Relaxed point defects in VCu3Se4 (Fmm2)

Each is one defect in a periodic cell, named by the atoms that it adds and removes. Nearby atoms may have rearranged, and its site needn't be the most stable one. Unless it was free, the lattice is the bulk crystal's, which may come from another functional.

Se in place of one V atom (Cu18Se25V5, charge -3), loosely relaxed in r2SCAN:
48
Lattice="-7.8611 3.9066 5.4899 -7.8611 3.9066 -5.4899 -7.8611 -7.8132 0" pbc="T T T"
V -11.804 -0.009 -5.457
Cu -13.722 -2.059 -5.308
Cu -9.79 1.938 -5.343
Se -9.884 -0.054 -4.068
Se -13.707 0.011 -4.088
Se -13.604 -3.923 -3.886
Se -10.071 3.899 -3.906
Cu -7.905 3.914 -3.045
Cu -11.804 -0.002 -2.69
Se -15.726 -1.864 -1.461
Se -7.895 -1.856 -1.458
Se -11.828 -2.094 -1.415
Se -15.723 1.883 -1.405
Se -7.85 1.884 -1.449
Se -11.834 2.072 -1.42
Se -11.774 -5.75 -1.304
Se -11.85 5.797 -1.333
Cu -17.672 -1.967 -0.1
Cu -13.8 -1.974 -0.053
Cu -9.856 -1.952 -0.063
Cu -5.927 -1.983 -0.06
V -15.728 -0.004 -0.073
V -7.888 0 -0.088
Cu -9.825 1.957 -0.113
V -11.83 -3.888 0.049
Cu -17.689 1.955 -0.04
Cu -13.773 1.971 -0.003
Cu -5.932 1.975 -0.025
V -11.786 3.906 -0.001
Cu -9.837 -5.842 0.177
Cu -13.69 5.918 0.204
Se -17.663 -0.022 1.288
Se -13.799 -0.016 1.307
Se -9.831 0.014 1.28
Se -5.971 -0.018 1.294
Se -9.81 3.897 1.278
Se -13.783 -3.897 1.386
Se -9.927 -3.839 1.444
Se -13.63 3.877 1.46
Cu -15.747 0.002 2.632
Cu -7.913 0.034 2.611
Cu -11.87 -3.878 2.796
Cu -11.657 3.912 2.774
Se -11.755 1.838 4.143
Se -11.853 -1.883 4.178
Se -15.645 -1.56 4.327
Se -7.744 1.602 4.283
Se -8.73 3.912 4.593

Se in place of one V atom (Cu18Se25V5, charge -5), relaxed in r2SCAN:
48
Lattice="-7.8611 3.9066 5.4899 -7.8611 3.9066 -5.4899 -7.8611 -7.8132 0" pbc="T T T"
V -11.797 -0.004 -5.416
Cu -9.813 2.032 -5.269
Cu -13.807 -2.059 -5.241
Cu -15.763 -3.856 -4.603
Se -9.874 -0.055 -4.057
Se -13.687 0.054 -4.032
Se -13.603 -3.905 -3.761
Se -10.074 3.871 -3.8
Cu -11.772 -0.006 -2.663
Se -11.778 -2.076 -1.37
Se -15.776 -1.882 -1.43
Se -7.869 -1.834 -1.414
Se -15.751 1.86 -1.382
Se -7.875 1.858 -1.401
Se -11.853 2.03 -1.352
Se -11.694 -5.821 -1.255
Se -11.94 5.792 -1.255
Se -15.709 5.44 -1.103
Se -7.914 -5.183 -0.969
Cu -17.722 -2.003 -0.066
Cu -13.815 -2 -0.085
V -15.755 -0.031 -0.056
Cu -5.91 1.948 -0.062
V -11.796 -3.914 0.045
Cu -9.818 -1.974 0.018
Cu -5.881 -1.955 -0.043
V -7.875 0.003 -0.03
Cu -17.724 1.941 -0.017
Cu -13.808 1.952 0.041
Cu -9.834 1.954 -0.04
V -11.851 3.885 0.044
Cu -9.868 -5.948 0.305
Cu -13.78 5.943 0.302
Se -13.781 -3.926 1.331
Se -13.819 -0.056 1.322
Se -17.691 -0.036 1.311
Se -5.923 -0.009 1.324
Se -9.811 -0.001 1.354
Se -9.887 3.888 1.363
Se -9.975 -3.859 1.539
Se -13.711 3.856 1.51
Cu -15.759 0.017 2.63
Cu -7.853 0.066 2.644
Cu -11.939 -3.894 2.827
Cu -11.759 3.879 2.824
Se -15.732 -3.725 3.894
Se -11.923 -1.897 4.228
Se -11.701 1.852 4.184

Se in place of one V atom (Cu18Se25V5, charge -2, atomic moments summing to 0.8 μB), relaxed in r2SCAN:
48
Lattice="-7.8611 3.9066 5.4899 -7.8611 3.9066 -5.4899 -7.8611 -7.8132 0" pbc="T T T"
V -11.815 -0.013 -5.459
Cu -13.716 -2.056 -5.311
Cu -9.847 1.938 -5.343
Se -9.897 -0.051 -4.07
Se -13.72 0.017 -4.091
Se -13.652 -3.927 -3.935
Se -9.954 3.919 -3.928
Cu -7.863 3.906 -2.936
Cu -11.817 0.005 -2.696
Se -11.824 -2.067 -1.403
Se -15.738 -1.857 -1.447
Se -7.895 -1.868 -1.441
Se -15.724 1.887 -1.402
Se -7.851 1.855 -1.448
Se -11.816 2.072 -1.427
Se -11.784 -5.757 -1.328
Se -11.843 5.799 -1.35
Cu -17.684 -1.954 -0.08
Cu -13.799 -1.965 -0.051
Cu -5.924 -1.977 -0.054
V -15.724 0.003 -0.065
V -7.877 -0.007 -0.072
Cu -9.82 1.953 -0.104
V -11.842 -3.884 0.029
Cu -9.853 -1.948 -0.048
Cu -17.691 1.954 -0.029
Cu -13.76 1.964 -0.024
Cu -5.929 1.972 -0.029
V -11.784 3.906 -0.015
Cu -9.871 -5.825 0.155
Cu -13.687 5.921 0.186
Se -17.648 -0.016 1.314
Se -13.788 -0.01 1.303
Se -9.814 0.016 1.299
Se -5.953 -0.015 1.299
Se -9.815 3.897 1.274
Se -13.793 -3.895 1.37
Se -9.944 -3.839 1.438
Se -13.64 3.87 1.43
Cu -15.712 -0.008 2.647
Cu -7.884 0.027 2.632
Cu -11.887 -3.874 2.781
Cu -11.678 3.9 2.753
Se -11.769 1.835 4.133
Se -11.848 -1.883 4.17
Se -15.652 -1.591 4.342
Se -7.765 1.609 4.318
Se -8.741 3.902 4.562

Se in place of one V atom (Cu18Se25V5, charge -4, atomic moments summing to 0.8 μB), loosely relaxed in r2SCAN:
48
Lattice="-7.8611 3.9066 5.4899 -7.8611 3.9066 -5.4899 -7.8611 -7.8132 0" pbc="T T T"
V -11.808 -0.008 -5.423
Cu -13.791 -2.107 -5.256
Cu -9.865 2.059 -5.25
Cu -15.72 -3.876 -4.576
Se -9.895 -0.049 -4.053
Se -13.701 0.034 -4.05
Se -10.013 3.889 -3.775
Se -13.587 -3.918 -3.742
Cu -11.795 0 -2.669
Se -11.775 -2.062 -1.365
Se -15.777 -1.868 -1.419
Se -7.874 -1.831 -1.406
Se -15.751 1.85 -1.378
Se -7.871 1.852 -1.394
Se -11.861 2.041 -1.353
Se -11.682 -5.831 -1.257
Se -11.944 5.811 -1.277
Se -15.748 5.407 -1.072
Se -7.896 -5.249 -0.979
Cu -17.735 -1.968 -0.065
Cu -13.808 -1.988 -0.082
Cu -5.898 1.943 -0.06
V -11.782 -3.91 0.03
Cu -9.822 -1.961 0.021
Cu -5.894 -1.958 -0.033
V -15.754 -0.026 -0.042
V -7.874 0.004 -0.025
Cu -17.723 1.942 -0.005
Cu -13.808 1.954 0.043
Cu -9.842 1.954 -0.048
V -11.863 3.901 0.029
Cu -9.86 -5.951 0.303
Cu -13.792 5.97 0.271
Se -13.763 -3.921 1.316
Se -17.682 -0.027 1.334
Se -13.821 -0.049 1.331
Se -5.929 -0.008 1.332
Se -9.897 3.899 1.333
Se -9.81 0.008 1.357
Se -9.958 -3.851 1.52
Se -13.707 3.866 1.497
Cu -7.857 0.064 2.65
Cu -15.751 0.008 2.657
Cu -11.922 -3.876 2.807
Cu -11.756 3.882 2.809
Se -15.762 -3.802 3.882
Se -11.909 -1.896 4.216
Se -11.715 1.863 4.186

Cu in place of one Se atom (Cu19Se23V6, charge -1, atomic moments summing to 1.7 μB), loosely relaxed in r2SCAN:
48
Lattice="-7.8611 3.9066 5.4899 -7.8611 3.9066 -5.4899 -7.8611 -7.8132 0" pbc="T T T"
V -7.867 3.876 -5.407
Se -13.742 -0.017 -4.158
Se -9.897 0.005 -4.142
Se -9.86 3.917 -4.058
Se -13.75 -3.91 -4.04
Cu -11.823 0.012 -2.767
Cu -7.884 3.892 -2.709
Se -11.746 -5.778 -1.384
Se -11.781 -2.01 -1.359
Se -15.715 -1.878 -1.383
Se -7.871 -1.837 -1.371
Se -7.841 1.864 -1.359
Se -11.784 5.753 -1.381
Se -15.718 1.898 -1.342
Se -11.802 2.005 -1.346
Cu -9.799 -5.869 -0.025
V -11.765 -3.903 -0.016
Cu -17.683 -1.965 -0.015
Cu -13.755 -1.959 0.007
Cu -5.9 -1.951 -0.009
Cu -9.825 -1.932 0.018
Cu -2.008 -1.928 -0.007
V -15.725 -0.004 -0.014
V -7.853 0.007 0.029
Cu -21.623 1.917 -0.004
Cu -17.71 1.934 0.015
Cu -13.754 1.936 0.048
Cu -9.82 1.95 0.013
Cu -5.856 1.932 -0.004
V -11.794 3.895 0.003
Cu -13.725 5.882 -0.002
Se -9.834 -3.917 1.345
Se -13.683 -3.923 1.366
Se -17.642 -0.03 1.393
Se -13.825 -0.035 1.421
Se -9.769 0.008 1.411
Se -5.918 -0.014 1.392
Se -13.716 3.92 1.369
Se -9.87 3.906 1.375
Cu -11.746 -3.933 2.736
Cu -7.836 0.045 2.789
Cu -15.743 0.095 2.76
Cu -11.798 3.909 2.753
Cu -15.703 -1.966 4.035
Se -11.827 -1.915 4.122
Se -11.804 1.857 4.095
Se -7.867 2.092 4.082
V -11.812 -0.014 5.464

Cu in place of one Se atom (Cu19Se23V6, charge -3, atomic moments summing to 1.7 μB), relaxed in r2SCAN:
48
Lattice="-7.8611 3.9066 5.4899 -7.8611 3.9066 -5.4899 -7.8611 -7.8132 0" pbc="T T T"
V -11.787 -0.033 -5.464
Cu -9.861 1.969 -5.465
V -15.666 -3.9 -5.433
Cu -13.727 -2.035 -5.422
Se -13.702 -0.053 -4.084
Se -9.856 0.004 -4.103
Se -9.849 3.956 -4.12
Cu -13.649 -3.921 -3.861
Cu -11.773 0.027 -2.703
Cu -7.924 3.917 -2.72
Se -11.857 -5.715 -1.552
Se -11.814 -2.058 -1.498
Se -15.723 -1.86 -1.395
Se -7.868 -1.927 -1.395
Se -15.72 1.87 -1.392
Se -7.846 1.941 -1.409
Se -11.79 2.087 -1.398
Se -11.81 5.851 -1.27
Cu -9.876 -5.866 -0.123
V -11.811 -3.907 0.004
Cu -17.656 -1.966 0.028
Cu -5.919 -2.022 0.016
Cu -13.75 -1.949 -0.049
Cu -9.858 -1.943 -0.048
V -15.702 0.004 -0.006
V -7.86 -0.002 -0.045
Cu -17.661 1.949 0.028
Cu -5.873 1.945 -0.044
Cu -13.752 1.968 -0.032
Cu -9.832 1.973 -0.025
V -11.798 3.925 0.027
Cu -13.768 5.902 0.086
Se -9.859 -3.926 1.338
Se -13.75 0.001 1.327
Se -13.739 -3.908 1.377
Se -17.601 -0.012 1.395
Se -9.792 -0.005 1.369
Se -5.919 -0.02 1.35
Se -13.729 3.909 1.384
Se -9.87 3.887 1.393
Cu -15.644 -0.037 2.745
Cu -11.78 -3.922 2.75
Cu -7.84 0.035 2.779
Cu -11.803 3.868 2.784
Se -15.699 -2.012 4.097
Se -11.811 1.827 4.132
Se -7.89 1.994 4.143
Se -11.791 -1.934 4.181

Cu in place of one Se atom (Cu19Se23V6, charge -2, atomic moments summing to 2.6 μB), loosely relaxed in r2SCAN:
48
Lattice="-7.8611 3.9066 5.4899 -7.8611 3.9066 -5.4899 -7.8611 -7.8132 0" pbc="T T T"
V -11.798 -0.023 -5.457
Cu -9.861 1.967 -5.465
V -15.678 -3.913 -5.449
Cu -13.769 -1.977 -5.43
Se -13.717 -0.016 -4.086
Se -9.872 0.011 -4.098
Se -9.844 3.935 -4.093
Cu -13.674 -3.913 -3.908
Cu -11.789 0.04 -2.702
Cu -7.909 3.907 -2.712
Se -11.838 -5.754 -1.521
Se -11.813 -2.05 -1.502
Se -15.718 -1.867 -1.396
Se -7.859 -1.87 -1.388
Se -15.731 1.868 -1.386
Se -7.851 1.87 -1.397
Se -11.788 2.098 -1.402
Se -11.807 5.856 -1.261
Cu -9.868 -5.869 -0.07
Cu -9.851 -1.949 -0.061
V -11.805 -3.91 -0.002
Cu -17.649 -1.966 0.032
Cu -13.747 -1.956 -0.046
Cu -5.907 -1.979 0.001
V -15.697 0 -0.014
V -7.86 -0.003 -0.02
Cu -5.882 1.946 -0.044
Cu -17.664 1.956 0.039
Cu -13.753 1.974 -0.036
Cu -9.824 1.951 -0.028
V -11.787 3.925 0.027
Cu -13.778 5.877 0.073
Se -13.747 0.001 1.318
Se -9.782 -0.014 1.344
Se -5.933 -0.003 1.34
Se -13.742 -3.911 1.383
Se -9.852 -3.914 1.354
Se -17.58 -0.006 1.398
Se -13.713 3.903 1.389
Se -9.853 3.877 1.382
Cu -15.63 -0.027 2.75
Cu -7.846 0.012 2.743
Cu -11.785 -3.915 2.756
Cu -11.778 3.858 2.771
Se -15.723 -1.998 4.099
Se -11.8 1.815 4.117
Se -7.898 1.964 4.126
Se -11.807 -1.934 4.209

V in place of one Se atom (Cu18Se23V7, charge +1, atomic moments summing to 1.8 μB), loosely relaxed in r2SCAN:
48
Lattice="-7.8611 3.9066 5.4899 -7.8611 3.9066 -5.4899 -7.8611 -7.8132 0" pbc="T T T"
V -11.898 -0.072 -5.321
Cu -14.054 -2.073 -5.038
Se -9.62 3.925 -4.107
Se -9.964 0.045 -3.999
Se -13.829 0.059 -3.982
Cu -14.883 -4.014 -3.412
Cu -11.901 0.152 -2.594
Se -11.869 -2.14 -1.622
Se -11.828 -5.808 -1.465
Se -7.889 -1.845 -1.471
Se -7.876 1.946 -1.452
Se -11.854 2.315 -1.455
Se -15.824 -1.833 -1.417
Se -15.858 1.916 -1.354
Se -19.821 -1.668 -0.882
Se -19.843 1.684 -0.88
Cu -13.79 -1.966 -0.158
Cu -9.903 -1.961 -0.181
Cu -9.836 -5.85 -0.063
V -11.844 -3.929 -0.071
V -7.905 0.034 -0.117
Cu -13.819 2.04 -0.094
Cu -9.872 2.002 -0.115
Cu -5.939 1.977 -0.073
Cu -5.982 -1.993 -0.028
Cu -2.02 -1.972 0.015
V -15.714 0.018 -0.041
Cu -17.631 -1.987 0.127
V -11.854 3.989 0.137
Cu -17.702 1.952 0.18
Cu -14.028 5.93 0.422
V -20.117 0.006 1.21
Se -13.714 0.012 1.204
Se -9.865 0.001 1.211
Se -13.747 -3.879 1.302
Se -9.937 -3.879 1.295
Se -6.007 0.006 1.285
Se -9.899 3.841 1.434
Se -17.503 -0.031 1.541
Se -13.762 3.837 1.497
Cu -7.96 -0.037 2.64
Cu -11.838 -3.879 2.694
Cu -15.466 -0.024 2.782
Cu -11.81 3.747 2.857
Se -15.691 -2.002 4.084
Se -11.849 1.649 4.123
Se -7.895 1.87 4.131
V -7.906 3.856 5.341

V in place of one Se atom (Cu18Se23V7, charge +3, atomic moments summing to 1.8 μB), relaxed in r2SCAN:
48
Lattice="-7.8611 3.9066 5.4899 -7.8611 3.9066 -5.4899 -7.8611 -7.8132 0" pbc="T T T"
Cu -13.893 -1.91 -5.355
V -11.844 0.045 -5.304
Cu -9.806 1.975 -5.341
Se -13.781 0.024 -3.986
Se -9.928 0.041 -3.958
Se -9.316 3.908 -3.952
Cu -14.185 -3.888 -3.79
Cu -11.854 0.026 -2.56
Se -11.931 -2.162 -1.469
Se -7.936 -1.874 -1.395
Se -15.834 -1.803 -1.38
Se -7.898 1.842 -1.342
Se -15.842 1.934 -1.296
Se -11.899 2.127 -1.32
Se -11.903 5.862 -1.304
Se -3.948 1.905 -1.235
Cu -9.948 -1.977 -0.088
V -11.879 -3.968 0.015
Cu -17.743 -1.987 0.041
Cu -13.87 -1.986 -0.046
Cu -6.008 -1.993 0.028
V -15.804 0.024 -0.017
V -7.956 -0.026 0.004
Cu -9.877 1.958 -0.019
Cu -9.832 -5.894 0.148
Cu -5.978 1.898 0.055
Cu -17.765 2.007 0.129
Cu -13.873 2.007 0.057
V -11.867 3.899 0.124
Cu -13.908 5.856 0.13
V -19.913 0.014 0.207
Se -13.893 -0.014 1.337
Se -9.922 -0.029 1.324
Se -13.821 -3.919 1.362
Se -9.957 -3.872 1.385
Se -6.061 -0.056 1.426
Se -9.924 3.866 1.421
Se -17.765 -0.017 1.465
Se -13.772 3.929 1.495
Cu -11.901 -3.851 2.72
Cu -8.025 -0.027 2.743
Cu -15.734 0.013 2.807
Cu -11.824 3.837 2.857
Se -15.794 -1.98 4.118
Se -7.94 1.979 4.089
Se -11.884 -1.893 4.217
Se -11.806 1.844 4.271
V -7.854 3.9 5.301

V in place of one Se atom (Cu18Se23V7, charge -1, atomic moments summing to 3.4 μB), loosely relaxed in r2SCAN:
48
Lattice="-7.8611 3.9066 5.4899 -7.8611 3.9066 -5.4899 -7.8611 -7.8132 0" pbc="T T T"
V -7.879 3.82 -5.444
Se -13.806 -3.708 -4.19
Se -13.825 -0.003 -4.214
Se -9.844 4.086 -4.225
Se -9.981 0.058 -4.115
Cu -15.771 -3.775 -2.76
Cu -11.925 0.049 -2.768
Se -11.687 -5.685 -1.368
Se -7.893 -1.762 -1.418
Se -11.822 -1.935 -1.293
Se -15.7 -1.826 -1.299
Se -7.823 1.97 -1.333
Se -11.711 5.783 -1.337
Se -15.747 1.947 -1.19
Se -11.821 1.995 -1.246
Cu -9.24 -5.694 -0.437
Cu -5.935 -1.936 -0.059
V -11.742 -3.852 0.012
V -4.012 -3.917 -0.03
Cu -9.808 -1.892 0.007
Cu -2.074 -1.891 -0.024
V -7.836 0.063 -0.001
Cu -5.824 1.983 0.007
Cu -13.668 5.95 0.03
Cu -17.648 -1.937 0.092
Cu -13.765 -1.917 0.124
V -15.729 0.027 0.122
Cu -17.783 1.907 0.138
Cu -9.788 2.005 0.05
V -11.768 3.924 0.061
Cu -13.765 1.964 0.192
Se -9.773 -3.902 1.301
Se -5.893 -0.008 1.347
Se -9.735 0.033 1.4
Se -13.7 4.008 1.447
Se -13.674 -3.912 1.474
Se -9.796 3.927 1.511
Se -17.577 -0.048 1.563
Se -13.894 -0.031 1.587
Cu -11.659 -3.93 2.756
Cu -7.798 -0.08 2.752
Cu -11.781 3.984 2.838
V -15.682 -3.26 3.179
Cu -15.723 -0.568 3.19
Se -11.838 1.844 4.05
Se -7.846 2.003 4.068
Se -11.897 -1.928 4.185
Cu -14.321 -1.791 5.047

V in place of one Se atom (Cu18Se23V7, charge -3, atomic moments summing to 3.4 μB), loosely relaxed in r2SCAN:
48
Lattice="-7.8611 3.9066 5.4899 -7.8611 3.9066 -5.4899 -7.8611 -7.8132 0" pbc="T T T"
V -11.72 -0.018 -5.419
Cu -9.731 1.993 -5.391
V -13.367 -2.878 -4.215
Se -13.712 -0.157 -3.971
Se -9.794 0.019 -4.016
Se -9.43 3.951 -4.003
Cu -7.244 2.96 -3.326
Cu -11.703 -0.045 -2.577
Se -11.943 -2.261 -1.634
Se -7.927 -1.863 -1.509
Se -15.766 -1.837 -1.377
Se -15.795 1.897 -1.36
Se -11.844 2.11 -1.44
Se -3.988 1.876 -1.295
Se -7.836 1.962 -1.269
Se -19.706 -1.899 -1.178
Se -19.915 1.681 -0.863
Cu -6.465 -5.016 -0.585
Cu -9.915 -1.99 -0.164
Cu -6.025 -2.22 -0.097
Cu -13.789 -1.989 -0.069
Cu -9.845 -5.913 0.032
V -11.848 -3.984 0.049
V -7.905 -0.05 0
V -15.7 0.012 -0.005
Cu -9.916 1.907 -0.048
Cu -13.799 2.018 -0.043
V -11.816 3.931 0.019
Cu -17.657 -1.973 0.064
Cu -17.666 1.944 0.132
Cu -5.907 1.855 0.136
Cu -13.674 6.137 0.368
Se -9.885 -0.068 1.334
Se -13.71 0.004 1.272
Se -13.754 -3.913 1.436
Se -9.878 -3.881 1.367
Se -5.985 -0.188 1.384
Se -17.541 -0.028 1.446
Se -9.888 3.828 1.367
Se -13.723 3.947 1.396
Cu -11.799 -3.79 2.8
Cu -15.522 -0.029 2.797
Cu -7.926 0.07 2.754
Cu -11.801 3.815 2.765
Se -16.041 -2.15 3.781
Se -11.751 1.882 4.219
Se -7.78 2.017 4.165
V -15.56 -3.801 5.399

V in place of one Se atom (Cu18Se23V7, charge +2, atomic moments summing to 2.6 μB), loosely relaxed in r2SCAN:
48
Lattice="-7.8611 3.9066 5.4899 -7.8611 3.9066 -5.4899 -7.8611 -7.8132 0" pbc="T T T"
V -11.895 -0.088 -5.302
Cu -14.013 -2.127 -4.951
Se -9.717 3.935 -4.163
Se -13.829 0.062 -3.967
Se -9.965 0.065 -3.974
Cu -15.02 -4.127 -3.358
Cu -11.898 0.195 -2.577
Se -11.889 -2.15 -1.679
Se -11.836 -5.76 -1.547
Se -7.882 -1.856 -1.502
Se -15.872 -1.819 -1.462
Se -7.867 1.964 -1.495
Se -11.839 2.349 -1.459
Se -15.848 1.949 -1.332
Se -19.816 -1.639 -0.844
Se -19.824 1.639 -0.798
Cu -13.84 -2.012 -0.236
Cu -9.89 -1.946 -0.224
V -7.893 0.036 -0.154
Cu -9.863 -5.819 -0.088
V -11.86 -3.908 -0.097
Cu -5.984 -2.02 -0.05
V -15.695 0.015 -0.069
Cu -13.793 2.02 -0.095
Cu -5.931 1.974 -0.116
Cu -9.834 2.055 -0.126
Cu -2.062 -1.995 -0.001
Cu -17.631 -1.966 0.145
V -11.85 4.005 0.148
Cu -17.672 1.962 0.237
Cu -14.019 5.935 0.421
Se -13.675 -0.042 1.148
Se -9.842 0.02 1.179
Se -13.766 -3.891 1.268
Se -9.969 -3.849 1.276
Se -6.005 0.002 1.252
V -20.033 -0.031 1.442
Se -9.896 3.852 1.449
Se -13.761 3.826 1.497
Se -17.425 -0.039 1.571
Cu -7.948 -0.01 2.626
Cu -11.884 -3.824 2.695
Cu -15.39 -0.062 2.771
Cu -11.814 3.706 2.876
Se -11.857 1.6 4.097
Se -15.632 -1.989 4.191
Se -7.896 1.902 4.172
V -7.995 3.868 5.324

V in place of one Se atom (Cu18Se23V7, charge -2, atomic moments summing to 0.8 μB), loosely relaxed in r2SCAN:
48
Lattice="-7.8611 3.9066 5.4899 -7.8611 3.9066 -5.4899 -7.8611 -7.8132 0" pbc="T T T"
V -15.724 -3.868 -5.444
Se -13.836 -0.028 -4.261
Se -9.859 4.063 -4.157
Se -13.766 -3.742 -4.106
Se -9.982 0.074 -4.095
Cu -15.756 -3.86 -2.753
Cu -11.958 0.069 -2.789
Se -11.734 -5.685 -1.388
Se -7.896 -1.764 -1.416
Se -15.706 -1.895 -1.321
Se -11.825 -1.927 -1.295
Se -7.835 1.96 -1.325
Se -11.753 5.785 -1.335
Se -15.714 2.023 -1.185
Se -11.839 1.975 -1.228
Cu -9.36 -5.759 -0.505
Cu -5.927 -1.936 -0.069
V -11.748 -3.857 0.004
Cu -9.816 -1.888 0.01
Cu -2.035 -1.862 0.009
V -15.728 0.021 0.02
V -7.838 0.063 0.015
Cu -5.842 1.986 0.021
Cu -17.676 -1.911 0.06
Cu -13.767 -1.922 0.117
Cu -9.8 1.999 0.058
V -11.779 3.925 0.062
Cu -13.694 5.969 0.067
Cu -17.744 1.932 0.159
Cu -13.748 1.948 0.25
Se -9.766 -3.922 1.267
Se -9.738 0.03 1.421
Se -5.887 -0.008 1.354
Se -13.656 -3.916 1.471
Se -9.802 3.945 1.474
Se -13.697 4.007 1.454
Se -13.944 -0.068 1.631
Se -17.554 -0.047 1.57
Cu -11.625 -3.918 2.76
Cu -7.788 -0.03 2.764
Cu -11.767 3.982 2.834
V -15.673 -3.26 3.094
Cu -15.767 -0.615 3.234
Se -11.804 1.862 4.061
Se -7.84 2.082 4.065
Se -11.844 -1.937 4.195
Cu -14.236 -1.836 4.994
V -11.853 -0.007 5.451

V in place of one Cu atom (Cu17Se24V7, charge +2, atomic moments summing to 1.8 μB), loosely relaxed in r2SCAN:
48
Lattice="-7.8611 3.9066 5.4899 -7.8611 3.9066 -5.4899 -7.8611 -7.8132 0" pbc="T T T"
V -11.792 -0.003 -5.476
Se -13.817 -3.889 -4.122
Se -13.718 0.009 -4.111
Se -9.872 -0.015 -4.094
Se -9.752 3.894 -4.11
Cu -11.802 0.004 -2.718
V -7.847 3.9 -2.561
Se -11.79 -2.049 -1.387
Se -15.746 -1.815 -1.396
Se -7.85 1.799 -1.403
Se -15.728 1.878 -1.353
Se -11.807 2.058 -1.391
Se -11.758 -5.807 -1.345
Se -7.86 -1.9 -1.339
Se -11.827 5.803 -1.341
Cu -9.799 -5.839 0.033
Cu -5.926 -5.826 -0.014
V -11.789 -3.912 -0.001
Cu -9.848 -1.95 -0.008
Cu -5.869 -1.961 -0.008
Cu -17.713 -1.932 0.002
Cu -13.756 -1.947 -0.022
V -7.864 -0.058 0.029
V -15.726 0.053 0.035
Cu -5.875 1.933 -0.005
Cu -17.711 1.963 0
Cu -13.747 1.955 -0.008
Cu -9.84 1.951 -0.027
V -11.798 3.911 0.006
Cu -17.653 5.82 0.008
Cu -13.785 5.829 0.038
Se -13.722 -3.909 1.358
Se -9.875 -3.887 1.384
Se -17.643 0.016 1.379
Se -13.801 0.002 1.366
Se -9.789 0.002 1.362
Se -5.948 -0.018 1.375
Se -13.708 3.882 1.397
Se -9.863 3.902 1.36
Cu -11.807 -3.899 2.753
Cu -15.719 0.008 2.764
Cu -7.874 0.007 2.754
Cu -11.772 3.897 2.76
Se -15.733 -2.032 4.091
Se -11.812 -1.868 4.122
Se -11.755 1.868 4.13
Se -7.853 2.027 4.103
V -7.859 3.906 5.408

V in place of one Cu atom (Cu17Se24V7, charge +3, atomic moments summing to 1 μB), relaxed in r2SCAN:
48
Lattice="-7.8611 3.9066 5.4899 -7.8611 3.9066 -5.4899 -7.8611 -7.8132 0" pbc="T T T"
V -11.79 0 -5.47
Cu -9.796 1.916 -5.458
Se -13.829 -3.885 -4.101
Se -13.709 0.015 -4.101
Se -9.876 -0.026 -4.088
Se -9.739 3.908 -4.079
Cu -11.796 -0.001 -2.703
V -15.703 -3.911 -2.527
Se -11.749 -5.788 -1.354
Se -11.795 -2.065 -1.398
Se -7.85 -1.886 -1.361
Se -15.753 -1.782 -1.437
Se -7.845 1.784 -1.419
Se -15.733 1.876 -1.358
Se -11.8 2.076 -1.406
Se -11.824 5.796 -1.343
Cu -9.799 -5.829 0.036
Cu -5.928 -5.818 -0.017
V -11.789 -3.909 0.004
Cu -13.775 -1.966 -0.041
Cu -9.846 -1.96 -0.03
Cu -5.869 -1.965 -0.01
Cu -17.702 -1.944 -0.005
V -7.862 -0.062 0.026
V -15.728 0.058 0.032
Cu -13.741 1.948 -0.02
Cu -9.84 1.946 -0.032
Cu -5.873 1.928 -0.01
Cu -17.721 1.952 -0.006
V -11.796 3.912 0.007
Cu -13.784 5.832 0.039
Se -13.717 -3.912 1.361
Se -9.883 -3.878 1.395
Se -17.636 0.008 1.379
Se -13.805 -0.012 1.354
Se -9.786 -0.001 1.353
Se -5.959 -0.018 1.382
Se -13.7 3.882 1.395
Se -9.869 3.898 1.366
Cu -11.811 -3.897 2.768
Cu -15.711 0 2.77
Cu -7.884 0.014 2.759
Cu -11.776 3.898 2.771
Se -15.735 -2.047 4.086
Se -11.819 -1.848 4.109
Se -11.747 1.869 4.136
Se -7.858 2.03 4.115
V -7.862 3.907 5.422

V in place of one Cu atom (Cu17Se24V7, charge +1, atomic moments summing to 2.7 μB), loosely relaxed in r2SCAN:
48
Lattice="-7.8611 3.9066 5.4899 -7.8611 3.9066 -5.4899 -7.8611 -7.8132 0" pbc="T T T"
V -11.787 -0.001 -5.48
Se -13.789 -3.884 -4.133
Se -13.711 0.005 -4.111
Se -9.865 -0.013 -4.098
Se -9.768 3.909 -4.119
Cu -11.794 0.005 -2.726
V -7.838 3.87 -2.541
Se -11.775 -5.795 -1.366
Se -11.797 -2.046 -1.389
Se -15.742 -1.75 -1.417
Se -7.851 1.716 -1.392
Se -11.8 2.048 -1.387
Se -11.814 5.798 -1.356
Se -7.868 -1.93 -1.324
Se -15.726 1.903 -1.347
Cu -9.814 -5.841 0.014
Cu -5.916 -5.829 -0.015
V -11.803 -3.912 -0.008
Cu -9.867 -1.95 0.006
Cu -5.863 -1.962 0.001
Cu -17.697 -1.937 -0.008
Cu -13.768 -1.938 -0.024
V -15.728 0.056 0.025
Cu -9.829 1.941 -0.023
Cu -5.885 1.931 -0.008
Cu -17.707 1.96 0.005
Cu -13.748 1.959 -0.002
V -11.791 3.911 -0.004
Cu -17.652 5.832 0.019
Cu -13.775 5.843 0.032
V -7.867 -0.095 0.053
Se -13.737 -3.904 1.349
Se -9.893 -3.897 1.382
Se -17.651 0.008 1.378
Se -13.801 0.004 1.373
Se -9.802 0.002 1.383
Se -5.938 -0.015 1.388
Se -13.7 3.892 1.389
Se -9.853 3.902 1.351
Cu -11.825 -3.892 2.749
Cu -15.726 0.004 2.758
Cu -7.874 0.016 2.769
Cu -11.764 3.896 2.752
Se -15.73 -2.028 4.094
Se -11.805 -1.863 4.118
Se -11.755 1.872 4.132
Se -7.853 2.043 4.103
V -15.717 -3.896 5.436
